Relaxed structures: P21/m In6S7(001) on Immm LiC(112)

2 cells of In6S7(001) on 3 of LiC(112), with [010] along [1-31]; the film is strained by +1.9% and −2.4% in the plane and +0.4% along its normal. The learned potential PET-MAD placed the film on the substrate, for up to three pairs of terminations. DFT then relaxed up to 6 Å on each side of the interface, with the rest of the substrate held and the rest of the film rigid, and the same atoms of each slab alone.

The interface (60 C, 48 In, 60 Li and 56 S atoms), relaxed in r2SCAN+rVV10:
224
Lattice="5.2989 5.8591 0 -6.737 5.8591 0 0 0 67.2" pbc="T T F"
C -0.028 3.183 6.95
C -2.753 9.042 6.95
C 1.259 9.042 6.95
Li -1.919 2.285 7.093
Li -4.644 8.144 7.093
Li -0.632 8.144 7.093
Li -5.319 4.927 7.219
Li -1.307 4.927 7.219
Li 2.705 4.927 7.219
C -3.246 4.074 7.317
C 0.766 4.074 7.317
C -1.959 9.934 7.317
C -5.129 6.513 8.704
C -1.117 6.513 8.704
C 2.895 6.513 8.704
Li -3.057 5.475 8.979
Li 0.955 5.475 8.979
Li -1.77 11.334 8.979
Li 0.225 2.548 9.078
Li -2.5 8.407 9.078
Li 1.512 8.407 9.078
C -1.708 1.489 9.316
C -4.433 7.348 9.316
C -0.421 7.348 9.316
C -3.561 3.975 10.756
C 0.451 3.975 10.756
C -2.274 9.834 10.756
Li -1.464 2.922 10.962
Li 2.548 2.922 10.962
Li -4.896 5.875 11.032
Li -0.884 5.875 11.032
Li 3.128 5.875 11.032
Li -0.177 8.782 10.962
C -2.801 4.838 11.24
C 1.211 4.838 11.24
C -1.514 10.697 11.24
C -4.674 7.295 12.695
C -0.662 7.295 12.695
C 3.35 7.295 12.695
Li 0.149 0.394 12.907
Li -2.576 6.254 12.907
Li 1.436 6.254 12.907
Li -3.297 3.341 12.991
Li 0.715 3.341 12.991
Li -2.01 9.2 12.991
C -1.199 2.299 13.203
C -3.924 8.158 13.203
C 0.088 8.158 13.203
C -3.075 4.754 14.649
C 0.936 4.754 14.649
C -1.789 10.613 14.649
Li -0.978 3.713 14.86
Li 3.034 3.713 14.86
Li -4.423 6.659 14.945
Li -0.411 6.659 14.945
Li 3.601 6.659 14.945
Li 0.309 9.572 14.86
C -6.337 5.618 15.157
C -2.325 5.618 15.157
C 1.687 5.618 15.157
C -1.477 2.213 16.602
C -4.202 8.072 16.602
C -0.19 8.072 16.602
Li 0.621 1.172 16.814
Li -2.104 7.031 16.814
Li 1.908 7.031 16.814
Li -2.824 4.118 16.899
Li 1.188 4.118 16.899
Li -1.537 9.977 16.899
C -0.726 3.077 17.111
C -3.451 8.936 17.111
C 0.561 8.936 17.111
C -2.603 5.532 18.556
C 1.409 5.532 18.556
C -1.316 11.391 18.556
Li -4.517 4.49 18.768
Li -0.505 4.49 18.768
Li 3.507 4.49 18.768
Li -1.225 1.577 18.853
Li -3.95 7.436 18.853
Li 0.062 7.436 18.853
C -5.864 6.395 19.064
C -1.852 6.395 19.064
C 2.16 6.395 19.064
C -1.02 2.987 20.517
C -3.753 8.838 20.541
C 0.267 8.848 20.511
Li 1.075 1.945 20.726
Li -1.647 7.811 20.736
Li 2.365 7.804 20.727
Li -2.367 4.904 20.816
Li 1.644 4.897 20.824
Li -1.094 10.768 20.809
C -4.275 3.866 20.978
C -0.273 3.857 21.013
C -3 9.713 21.021
C -6.163 6.339 22.458
C -2.181 6.307 22.539
C 1.825 6.294 22.532
Li -4.119 5.29 22.628
Li -0.084 5.258 22.671
Li 3.936 5.255 22.693
Li 0.49 8.248 22.749
Li -0.79 2.37 22.757
Li -3.542 8.222 22.822
C -1.416 7.187 22.993
C 2.572 7.179 23.002
C -5.497 7.174 23.108
C 0.744 9.726 24.272
Li -2.602 2.922 24.411
C -0.61 3.825 24.395
C -3.361 9.568 24.489
Li -1.199 8.713 24.636
Li -6.127 5.706 24.729
Li 1.57 2.666 24.801
Li 2.161 5.578 24.816
C -2.526 10.443 24.795
Li -1.673 5.917 24.868
C -4.182 4.695 25.127
C 0.157 4.395 25.199
S -3.84 5.972 26.155
S -0.382 7.261 26.409
In 2.754 7.854 27.008
In 0.214 4.902 27.426
S -0.004 2.413 27.879
S 2.53 5.447 28.094
In -0.965 8.21 28.592
In -3.713 5.403 28.836
S 1.44 8.83 29.226
S -1.276 5.779 29.414
In -2.848 9.915 29.68
In 1.15 1.314 29.763
In 1.335 6.315 31.146
S 2.013 3.206 31.209
In -1.408 3.342 31.18
S 4.633 6.021 31.151
S -3.819 5.507 32.36
S -1.169 8.437 32.36
In -3.554 7.916 33.201
In -0.905 10.845 33.201
S -0.314 5.085 33.447
S 2.336 8.015 33.447
S 0.683 1.617 34.434
S 3.332 4.546 34.434
In -2.702 4.572 34.438
In -0.052 7.501 34.438
In 0.77 4.097 35.51
In 3.42 7.027 35.51
S -2.616 7.061 35.514
S 0.033 9.99 35.514
S -1.619 3.587 36.502
S 1.031 6.516 36.502
In -5.119 6.609 36.745
In -2.469 9.539 36.745
S 1.884 3.16 37.588
S 4.534 6.09 37.588
In -0.651 5.383 38.759
S -3.95 5.597 38.826
In 1.998 8.312 38.759
S -1.3 8.527 38.826
In -3.25 7.633 40.212
In -0.6 10.562 40.212
S -0.77 2.851 40.469
S 1.88 5.78 40.469
In 1.598 3.385 41.381
In 4.247 6.315 41.381
S -1.75 6.333 41.9
S 0.9 9.262 41.9
In -1.839 3.787 42.651
In 0.81 6.716 42.651
S -5.173 6.688 43.326
S -2.523 9.617 43.326
S 0.622 4.257 43.535
S 3.272 7.187 43.535
In -2.714 7.161 44.213
In -0.065 10.091 44.213
S -2.801 4.612 44.965
S -0.152 7.542 44.965
In 0.585 1.705 45.475
In 3.235 4.635 45.475
S -3.786 8.1 46.39
S -1.136 11.03 46.39
In -1.301 3.315 46.654
In 1.348 6.244 46.654
S -0.605 5.356 48.04
S 2.044 8.285 48.04
In -3.913 5.563 48.104
In -1.263 8.492 48.104
S 0.297 1.928 49.277
S 2.947 4.857 49.277
In 0.562 4.336 50.118
In 3.211 7.266 50.118
S -2.935 7.365 50.364
S -0.285 10.294 50.364
S -1.938 3.896 51.351
S 0.711 6.826 51.351
In -5.323 6.851 51.355
In -2.673 9.781 51.355
S 1.5 3.481 52.431
In -1.851 6.377 52.427
S 4.149 6.41 52.431
In 0.799 9.306 52.427
S -4.24 5.866 53.419
S -1.59 8.795 53.419
In -1.003 3.03 53.662
In 1.647 5.959 53.662
S -0.737 5.44 54.505
S 1.913 8.369 54.505
In -3.467 7.852 55.48
In -0.818 10.781 55.48
S 0.056 2.102 55.879
S 2.705 5.032 55.879
S -3.499 5.211 57.085
S -0.849 8.14 57.085
In 0.815 4.078 57.318
In 3.465 7.007 57.318
In -1.201 5.799 58.084
In 1.448 8.729 58.084
S 2.222 2.882 59.015
S 4.871 5.812 59.015
In -4.565 6.153 59.216
In -1.915 9.082 59.216
S -2.161 6.665 60.236
S 0.488 9.595 60.236

The strained slab of P21/m In6S7(001) alone (48 In and 56 S atoms), relaxed in r2SCAN+rVV10:
104
Lattice="5.2989 5.8591 0 -6.737 5.8591 0 0 0 48" pbc="T T F"
S -2.971 4.604 7.183
S -0.321 7.533 7.184
In -0.576 5.125 8.2
In 2.073 8.055 8.2
S -0.631 2.543 8.445
S 2.018 5.473 8.445
In -3.929 5.47 9.337
In -1.279 8.399 9.337
In 0.795 1.341 10.117
In 3.444 4.27 10.117
S -1.638 6.065 10.346
S 1.011 8.995 10.347
S 1.57 3.3 11.577
S 4.219 6.229 11.577
In -1.648 3.421 11.908
In 1.001 6.351 11.908
S -4.376 5.814 12.927
S -1.727 8.744 12.927
In -4.112 8.223 13.767
In -1.462 11.152 13.767
S -0.871 5.392 14.014
S 1.779 8.322 14.014
S 0.125 1.924 15
In -3.259 4.878 15.004
S 2.775 4.853 15
In -0.61 7.808 15.004
In 0.213 4.404 16.076
In 2.862 7.334 16.076
S -3.174 7.367 16.08
S -0.524 10.297 16.08
S -2.176 3.893 17.069
S 0.473 6.823 17.069
In -5.676 6.916 17.311
In -3.027 9.846 17.311
S 1.327 3.467 18.154
S 3.976 6.397 18.154
In -1.209 5.69 19.325
In 1.441 8.619 19.325
S -4.507 5.904 19.392
S -1.858 8.834 19.392
In -3.807 7.94 20.778
In -1.157 10.869 20.778
S -1.327 3.158 21.036
S 1.323 6.087 21.036
In 1.04 3.692 21.947
In 3.69 6.622 21.947
S -2.307 6.64 22.466
S 0.342 9.569 22.466
In -2.396 4.093 23.217
In 0.253 7.023 23.217
S 1.007 1.136 23.893
S 3.657 4.065 23.893
S 0.065 4.564 24.102
S 2.715 7.493 24.102
In -3.271 7.468 24.779
In -0.622 10.398 24.779
S -3.358 4.919 25.531
S -0.709 7.848 25.531
In 0.028 2.012 26.041
In 2.677 4.942 26.041
S -4.343 8.407 26.956
S -1.693 11.336 26.956
In -1.859 3.622 27.22
In 0.791 6.551 27.22
S -1.162 5.663 28.607
S 1.487 8.592 28.607
In -4.47 5.87 28.67
In -1.82 8.799 28.67
S -0.26 2.235 29.844
S 2.389 5.164 29.844
In 0.004 4.643 30.684
In 2.654 7.573 30.684
S -3.492 7.672 30.931
S -0.842 10.601 30.931
In 0.857 1.299 31.921
S -2.495 4.203 31.917
In 3.507 4.228 31.921
S 0.154 7.133 31.917
S 0.942 3.788 32.997
In -2.408 6.684 32.993
S 3.592 6.717 32.997
In 0.241 9.613 32.993
S -4.797 6.173 33.986
S -2.148 9.102 33.986
In -1.56 3.336 34.228
In 1.089 6.266 34.228
S -1.294 5.747 35.071
S 1.355 8.676 35.071
In -4.024 8.159 36.046
In -1.375 11.088 36.046
S -0.502 2.409 36.446
S 2.148 5.338 36.446
S -4.056 5.518 37.651
S -1.407 8.447 37.651
In 0.258 4.385 37.884
In 2.908 7.314 37.884
In -1.758 6.106 38.651
In 0.891 9.035 38.651
S 1.664 3.189 39.582
S 4.314 6.119 39.582
In -5.122 6.46 39.782
In -2.473 9.389 39.782
S -2.719 6.972 40.802
S -0.069 9.902 40.802
